Relaxed structures from a DFT study of Pt(CH3C(O)CHC(CH2)O) adsorbed on Si-terminated PtSi(011) (axes b < a < c)

They can include metastable forms and reference structures, such as a clean host or a free molecule. Learned potentials proposed many of the starting structures, and made any amorphous part.

A slab (C5H6O2Pt49Si48), relaxed in rev-vdW-DF2 with the first 48 atoms held:
110
Lattice="13.2958 0 0 -5.9615 11.8844 0 0 0 25" pbc="T T F"
Si 6.135 1.099 6
Si 12.101 1.52 6
Si 1.321 4.07 6
Si 7.286 4.491 6
Si -3.494 7.041 6
Si 2.472 7.462 6
Si 4.988 10.012 6
Si -2.342 10.433 6
Pt 3.877 0.831 6.859
Pt 8.06 2.352 6.859
Pt -0.938 3.802 6.859
Pt 3.245 5.323 6.859
Pt 7.544 6.773 6.859
Pt -1.569 8.294 6.859
Pt 2.729 9.744 6.859
Pt 6.912 11.265 6.859
Pt 10.164 0.376 7.21
Pt 1.167 1.826 7.21
Pt 5.35 3.347 7.21
Pt 9.648 4.797 7.21
Pt 0.535 6.318 7.21
Pt 4.834 7.768 7.21
Pt -4.279 9.289 7.21
Pt 0.019 10.739 7.21
Si 7.906 0.108 8.069
Si 10.422 2.658 8.069
Si 3.091 3.079 8.069
Si 5.607 5.629 8.069
Si -1.723 6.051 8.069
Si 0.793 8.601 8.069
Si 6.758 9.022 8.069
Si -4.021 11.572 8.069
Si 4.608 0.151 9.099
Si 7.124 2.701 9.099
Si -0.206 3.122 9.099
Si 2.31 5.672 9.099
Si 8.275 6.093 9.099
Si -2.505 8.643 9.099
Si 3.461 9.065 9.099
Si 5.977 11.615 9.099
Pt 0.567 0.984 9.958
Pt 4.866 2.433 9.958
Pt 9.049 3.955 9.958
Pt 0.051 5.405 9.958
Pt 4.234 6.926 9.958
Pt 8.533 8.376 9.958
Pt -0.58 9.897 9.958
Pt 3.719 11.347 9.958
Pt 5.801 9.367 10.248
Pt -3.279 10.887 10.239
Pt 6.944 0.47 10.286
Pt 11.178 1.977 10.275
Pt 2.125 3.433 10.283
Pt 6.357 4.932 10.263
Pt -2.681 6.391 10.259
Pt 1.573 7.902 10.254
Si -0.682 7.589 11.009
Si 2.844 1.301 11.132
Si 8.944 1.643 11.131
Si 4.128 4.604 11.127
Si 6.512 7.222 11.113
Si 1.705 10.217 11.106
Si 7.763 10.585 11.076
Si -1.961 4.257 11.168
Si -0.447 1.26 12.322
Si 5.542 1.645 12.297
Si 8.048 4.192 12.301
Si 0.718 4.561 12.32
Si 3.215 7.139 12.285
Si 9.161 7.563 12.265
Si -1.56 10.159 12.262
Si 4.369 10.595 12.275
Pt -3.88 9.91 12.901
Pt 5.735 3.966 13.047
Pt 0.869 6.897 12.98
Pt -1.82 7.856 13.039
Pt 5.176 8.366 13.014
Pt 10.537 1.023 13.068
Pt 10.012 5.393 13.08
Pt 6.642 10.843 13.146
Pt 0.377 11.309 13.127
Pt 3.588 0.445 13.217
Pt 7.822 1.883 13.212
Pt 1.516 2.384 13.166
Pt 3.005 4.84 13.203
Pt 7.225 6.382 13.246
Pt 2.442 9.349 13.184
Pt -1.231 3.467 13.339
Si 7.408 8.695 14.019
Si 0.18 8.995 14.073
Si 1.333 0.081 14.193
Si 3.858 2.725 14.185
Si 9.745 3.136 14.194
Si -1.044 5.825 14.175
Si 4.93 6.098 14.184
Si 2.683 11.624 14.17
Pt -5.071 10.141 15.595
O -1.059 6.348 15.835
H 9.187 5.78 16.003
C -0.006 8.547 15.957
C -1.196 7.671 16.126
H 0.926 8.015 16.198
C -2.393 8.26 16.47
H -2.368 9.352 16.551
H -0.088 9.46 16.562
C -3.667 7.697 16.769
O 8.608 8.458 16.882
C 9.406 6.237 16.989
H 10.29 5.731 17.395
H 8.528 6.087 17.628

A slab (C5H6O2Pt49Si48), relaxed in rev-vdW-DF2 with the first 48 atoms held:
110
Lattice="13.2958 0 0 -5.9615 11.8844 0 0 0 25" pbc="T T F"
Si 6.135 1.099 6
Si 12.101 1.52 6
Si 1.321 4.07 6
Si 7.286 4.491 6
Si -3.494 7.041 6
Si 2.472 7.462 6
Si 4.988 10.012 6
Si -2.342 10.433 6
Pt 3.877 0.831 6.859
Pt 8.06 2.352 6.859
Pt -0.938 3.802 6.859
Pt 3.245 5.323 6.859
Pt 7.544 6.773 6.859
Pt -1.569 8.294 6.859
Pt 2.729 9.744 6.859
Pt 6.912 11.265 6.859
Pt 10.164 0.376 7.21
Pt 1.167 1.826 7.21
Pt 5.35 3.347 7.21
Pt 9.648 4.797 7.21
Pt 0.535 6.318 7.21
Pt 4.834 7.768 7.21
Pt -4.279 9.289 7.21
Pt 0.019 10.739 7.21
Si 7.906 0.108 8.069
Si 10.422 2.658 8.069
Si 3.091 3.079 8.069
Si 5.607 5.629 8.069
Si -1.723 6.051 8.069
Si 0.793 8.601 8.069
Si 6.758 9.022 8.069
Si -4.021 11.572 8.069
Si 4.608 0.151 9.099
Si 7.124 2.701 9.099
Si -0.206 3.122 9.099
Si 2.31 5.672 9.099
Si 8.275 6.093 9.099
Si -2.505 8.643 9.099
Si 3.461 9.065 9.099
Si 5.977 11.615 9.099
Pt 0.567 0.984 9.958
Pt 4.866 2.433 9.958
Pt 9.049 3.955 9.958
Pt 0.051 5.405 9.958
Pt 4.234 6.926 9.958
Pt 8.533 8.376 9.958
Pt -0.58 9.897 9.958
Pt 3.719 11.347 9.958
Pt 1.535 7.928 10.249
Pt 6.95 0.472 10.258
Pt 11.17 1.966 10.253
Pt 2.123 3.439 10.258
Pt 6.382 4.927 10.281
Pt -2.678 6.406 10.28
Pt 5.804 9.379 10.267
Pt -3.271 10.877 10.255
Si 4.137 4.613 11.023
Si 2.834 1.294 11.089
Si 8.94 1.641 11.126
Si -1.963 4.268 11.147
Si 6.531 7.238 11.124
Si -0.712 7.595 11.133
Si 1.707 10.219 11.118
Si 7.793 10.553 11.116
Si -0.435 1.216 12.303
Si 5.566 1.625 12.284
Si 8.033 4.2 12.301
Si 3.247 7.152 12.257
Si 9.178 7.576 12.281
Si -1.569 10.103 12.281
Si 4.396 10.562 12.271
Si 0.683 4.603 12.365
Pt 0.942 7.027 12.891
Pt 10.526 0.964 13.031
Pt 5.199 8.357 13.047
Pt -3.908 9.876 13.029
Pt 0.412 11.322 13.05
Pt 3.592 0.389 13.143
Pt 1.576 2.379 13.071
Pt 5.723 3.913 13.124
Pt 3.061 4.807 13.087
Pt 9.992 5.41 13.101
Pt 7.846 1.903 13.226
Pt -1.277 3.358 13.211
Pt 7.223 6.377 13.239
Pt 2.476 9.384 13.207
Pt 6.684 10.793 13.197
Pt -1.824 7.838 13.251
Si 1.305 0.14 14.136
Si 3.838 2.663 14.081
Si 4.911 6.108 14.101
Si 0.168 9.04 14.11
Si 9.778 3.143 14.17
Si 7.486 8.656 14.171
Si 2.685 11.642 14.192
Si -1.207 5.771 14.376
Pt 0.867 4.967 14.801
O 4.015 2.314 15.713
H 3.401 7.146 15.794
C 4.216 6.414 15.901
H 6.524 1.614 16.315
O 2.559 4.699 16.272
C 3.743 5.102 16.405
H 5.043 6.826 16.498
C 4.847 2.89 16.621
C 4.757 4.204 16.948
C 5.88 1.956 17.144
H 5.389 1.06 17.557
H 5.552 4.635 17.559
H 6.5 2.425 17.917

A slab (C5H6O2Pt49Si48), relaxed in rev-vdW-DF2 with the first 48 atoms held:
110
Lattice="13.2958 0 0 -5.9615 11.8844 0 0 0 25" pbc="T T F"
Si 6.135 1.099 6
Si 12.101 1.52 6
Si 1.321 4.07 6
Si 7.286 4.491 6
Si -3.494 7.041 6
Si 2.472 7.462 6
Si 4.988 10.012 6
Si -2.342 10.433 6
Pt 3.877 0.831 6.859
Pt 8.06 2.352 6.859
Pt -0.938 3.802 6.859
Pt 3.245 5.323 6.859
Pt 7.544 6.773 6.859
Pt -1.569 8.294 6.859
Pt 2.729 9.744 6.859
Pt 6.912 11.265 6.859
Pt 10.164 0.376 7.21
Pt 1.167 1.826 7.21
Pt 5.35 3.347 7.21
Pt 9.648 4.797 7.21
Pt 0.535 6.318 7.21
Pt 4.834 7.768 7.21
Pt -4.279 9.289 7.21
Pt 0.019 10.739 7.21
Si 7.906 0.108 8.069
Si 10.422 2.658 8.069
Si 3.091 3.079 8.069
Si 5.607 5.629 8.069
Si -1.723 6.051 8.069
Si 0.793 8.601 8.069
Si 6.758 9.022 8.069
Si -4.021 11.572 8.069
Si 4.608 0.151 9.099
Si 7.124 2.701 9.099
Si -0.206 3.122 9.099
Si 2.31 5.672 9.099
Si 8.275 6.093 9.099
Si -2.505 8.643 9.099
Si 3.461 9.065 9.099
Si 5.977 11.615 9.099
Pt 0.567 0.984 9.958
Pt 4.866 2.433 9.958
Pt 9.049 3.955 9.958
Pt 0.051 5.405 9.958
Pt 4.234 6.926 9.958
Pt 8.533 8.376 9.958
Pt -0.58 9.897 9.958
Pt 3.719 11.347 9.958
Pt 11.19 1.975 10.243
Pt 5.795 9.348 10.236
Pt -3.254 10.887 10.245
Pt 6.94 0.464 10.257
Pt 2.13 3.433 10.284
Pt 6.356 4.94 10.261
Pt -2.692 6.408 10.29
Pt 1.543 7.912 10.27
Si 8.925 1.668 11.022
Si 7.789 10.545 11.04
Si 2.853 1.3 11.119
Si -1.972 4.282 11.122
Si 4.124 4.612 11.126
Si -0.687 7.571 11.127
Si 1.693 10.205 11.129
Si 6.532 7.219 11.163
Si -0.439 1.232 12.266
Si 5.515 1.66 12.272
Si 8.037 4.252 12.309
Si 0.73 4.599 12.296
Si 3.231 7.148 12.298
Si 9.207 7.554 12.343
Si -1.543 10.116 12.287
Si 4.347 10.519 12.273
Pt 10.494 0.967 12.91
Pt -3.867 9.897 12.935
Pt 5.735 3.982 13.044
Pt 0.925 6.926 13.042
Pt 5.205 8.341 13.048
Pt 7.82 1.934 13.096
Pt 1.516 2.376 13.134
Pt 6.64 10.81 13.062
Pt 0.398 11.339 13.077
Pt 3.607 0.445 13.203
Pt -1.232 3.401 13.191
Pt 3.008 4.832 13.214
Pt 9.991 5.335 13.236
Pt -1.796 7.807 13.209
Pt 7.269 6.436 13.33
Pt 2.43 9.356 13.251
Si 1.338 0.052 14.066
Si 9.816 2.995 14.142
Si 2.642 11.714 14.093
Si 3.844 2.72 14.194
Si -0.956 5.684 14.177
Si 4.943 6.1 14.173
Si 7.499 8.789 14.22
Si 0.142 9.079 14.168
Pt 7.684 10.61 15.701
O 9.797 2.513 15.805
C 8.798 0.289 15.98
C 9.959 1.204 16.148
H -0.439 3.235 16.094
H 7.849 0.786 16.231
C 11.161 0.673 16.545
H 2.954 11.267 16.588
H 5.212 11.469 16.664
C 12.424 1.287 16.803
O 0.179 0.569 16.866
C -0.704 2.751 17.053
H 11.674 3.224 17.423
H 0.135 2.911 17.741

A slab (C5H6O2Pt49Si48), relaxed in rev-vdW-DF2 with the first 48 atoms held:
110
Lattice="13.2958 0 0 -5.9615 11.8844 0 0 0 25" pbc="T T F"
Si 6.135 1.099 6
Si 12.101 1.52 6
Si 1.321 4.07 6
Si 7.286 4.491 6
Si -3.494 7.041 6
Si 2.472 7.462 6
Si 4.988 10.012 6
Si -2.342 10.433 6
Pt 3.877 0.831 6.859
Pt 8.06 2.352 6.859
Pt -0.938 3.802 6.859
Pt 3.245 5.323 6.859
Pt 7.544 6.773 6.859
Pt -1.569 8.294 6.859
Pt 2.729 9.744 6.859
Pt 6.912 11.265 6.859
Pt 10.164 0.376 7.21
Pt 1.167 1.826 7.21
Pt 5.35 3.347 7.21
Pt 9.648 4.797 7.21
Pt 0.535 6.318 7.21
Pt 4.834 7.768 7.21
Pt -4.279 9.289 7.21
Pt 0.019 10.739 7.21
Si 7.906 0.108 8.069
Si 10.422 2.658 8.069
Si 3.091 3.079 8.069
Si 5.607 5.629 8.069
Si -1.723 6.051 8.069
Si 0.793 8.601 8.069
Si 6.758 9.022 8.069
Si -4.021 11.572 8.069
Si 4.608 0.151 9.099
Si 7.124 2.701 9.099
Si -0.206 3.122 9.099
Si 2.31 5.672 9.099
Si 8.275 6.093 9.099
Si -2.505 8.643 9.099
Si 3.461 9.065 9.099
Si 5.977 11.615 9.099
Pt 0.567 0.984 9.958
Pt 4.866 2.433 9.958
Pt 9.049 3.955 9.958
Pt 0.051 5.405 9.958
Pt 4.234 6.926 9.958
Pt 8.533 8.376 9.958
Pt -0.58 9.897 9.958
Pt 3.719 11.347 9.958
Pt -3.266 10.87 10.244
Pt 6.966 0.466 10.252
Pt 11.174 1.964 10.258
Pt 2.117 3.45 10.287
Pt 6.359 4.937 10.26
Pt -2.677 6.409 10.256
Pt 1.54 7.909 10.28
Pt 5.803 9.387 10.262
Si 2.846 1.304 11.04
Si 8.942 1.647 11.12
Si -1.967 4.264 11.123
Si 4.117 4.627 11.107
Si 6.512 7.244 11.109
Si -0.689 7.58 11.144
Si 1.712 10.202 11.139
Si 7.786 10.557 11.099
Si -0.456 1.234 12.308
Si 5.527 1.653 12.267
Si 8.039 4.202 12.271
Si 0.716 4.604 12.301
Si 3.224 7.167 12.273
Si 9.186 7.569 12.297
Si -1.589 10.106 12.312
Si 4.344 10.563 12.289
Pt 0.44 11.399 12.933
Pt 5.698 3.949 13.026
Pt 10.009 5.372 13.026
Pt 5.185 8.377 13.028
Pt -3.958 9.899 12.987
Pt 3.526 0.468 13.122
Pt 10.515 0.988 13.058
Pt 1.503 2.407 13.149
Pt 0.924 6.905 13.093
Pt 7.842 1.947 13.205
Pt -1.24 3.405 13.223
Pt 3.016 4.882 13.203
Pt 7.217 6.358 13.185
Pt -1.819 7.769 13.21
Pt 6.648 10.816 13.182
Pt 2.421 9.325 13.258
Si 1.272 0.128 14.115
Si 3.816 2.728 14.08
Si 7.449 8.655 14.131
Si 2.613 11.636 14.129
Si 9.774 3.16 14.181
Si -1 5.686 14.181
Si 4.944 6.129 14.16
Si 0.261 8.955 14.33
Pt -1.548 10.283 14.76
O 4.203 2.635 15.712
C -4.655 11.71 16.035
H -4.715 10.614 16.127
O -2.277 11.632 16.38
H 0.437 0.313 16.498
C 2.596 0.36 16.532
H 2.87 4.815 16.563
C 3.319 2.739 16.745
C 2.561 1.69 17.139
C 3.232 4.107 17.328
H 4.238 4.447 17.622
H 1.774 1.879 17.873
H 2.564 4.138 18.197

A slab (C5H6O2Pt49Si48), relaxed in rev-vdW-DF2 with the first 48 atoms held:
110
Lattice="13.2958 0 0 -5.9615 11.8844 0 0 0 25" pbc="T T F"
Si 6.135 1.099 6
Si 12.101 1.52 6
Si 1.321 4.07 6
Si 7.286 4.491 6
Si -3.494 7.041 6
Si 2.472 7.462 6
Si 4.988 10.012 6
Si -2.342 10.433 6
Pt 3.877 0.831 6.859
Pt 8.06 2.352 6.859
Pt -0.938 3.802 6.859
Pt 3.245 5.323 6.859
Pt 7.544 6.773 6.859
Pt -1.569 8.294 6.859
Pt 2.729 9.744 6.859
Pt 6.912 11.265 6.859
Pt 10.164 0.376 7.21
Pt 1.167 1.826 7.21
Pt 5.35 3.347 7.21
Pt 9.648 4.797 7.21
Pt 0.535 6.318 7.21
Pt 4.834 7.768 7.21
Pt -4.279 9.289 7.21
Pt 0.019 10.739 7.21
Si 7.906 0.108 8.069
Si 10.422 2.658 8.069
Si 3.091 3.079 8.069
Si 5.607 5.629 8.069
Si -1.723 6.051 8.069
Si 0.793 8.601 8.069
Si 6.758 9.022 8.069
Si -4.021 11.572 8.069
Si 4.608 0.151 9.099
Si 7.124 2.701 9.099
Si -0.206 3.122 9.099
Si 2.31 5.672 9.099
Si 8.275 6.093 9.099
Si -2.505 8.643 9.099
Si 3.461 9.065 9.099
Si 5.977 11.615 9.099
Pt 0.567 0.984 9.958
Pt 4.866 2.433 9.958
Pt 9.049 3.955 9.958
Pt 0.051 5.405 9.958
Pt 4.234 6.926 9.958
Pt 8.533 8.376 9.958
Pt -0.58 9.897 9.958
Pt 3.719 11.347 9.958
Pt -2.681 6.418 10.25
Pt 5.8 9.382 10.249
Pt 6.945 0.478 10.28
Pt 11.173 1.97 10.251
Pt 2.144 3.43 10.283
Pt 6.354 4.936 10.262
Pt 1.543 7.908 10.268
Pt -3.26 10.884 10.28
Si 8.914 1.668 11.094
Si -1.956 4.277 11.097
Si 4.127 4.607 11.126
Si 6.508 7.24 11.113
Si -0.692 7.584 11.114
Si 1.684 10.216 11.105
Si 7.808 10.548 11.114
Si 2.861 1.29 11.16
Si -0.465 1.192 12.281
Si 5.534 1.624 12.307
Si 7.998 4.208 12.278
Si 0.689 4.63 12.286
Si 3.217 7.148 12.265
Si 9.184 7.617 12.277
Si -1.539 10.149 12.293
Si 4.392 10.555 12.29
Pt 10.477 1.031 12.946
Pt 1.511 2.466 12.98
Pt 9.982 5.433 12.997
Pt 0.902 6.925 13.041
Pt 5.167 8.317 13.034
Pt 5.694 3.943 13.067
Pt -3.855 9.885 13.112
Pt 0.426 11.336 13.14
Pt 7.83 1.934 13.233
Pt -1.299 3.46 13.236
Pt 3.007 4.884 13.202
Pt 7.222 6.377 13.205
Pt -1.788 7.856 13.196
Pt 2.423 9.332 13.174
Pt 6.675 10.675 13.151
Pt 3.596 0.414 13.265
Si 3.749 2.713 14.131
Si 9.736 3.238 14.097
Si -1.029 5.711 14.149
Si 2.733 11.639 14.102
Si 4.944 6.114 14.187
Si 7.497 8.635 14.166
Si 0.154 9.084 14.177
Si 1.443 0.01 14.331
Pt -0.457 1.186 14.727
O 9.519 3.592 15.724
H 4.338 10.644 15.738
C 3.506 11.351 15.874
O 11.079 1.242 16.206
C 9.914 0.797 16.361
H 7 4.184 16.383
H 2.718 10.918 16.508
C 8.729 2.967 16.634
C 8.874 1.65 16.931
C 7.671 3.852 17.194
H 8.107 1.178 17.547
H 8.135 4.758 17.614
H 7.085 3.345 17.97
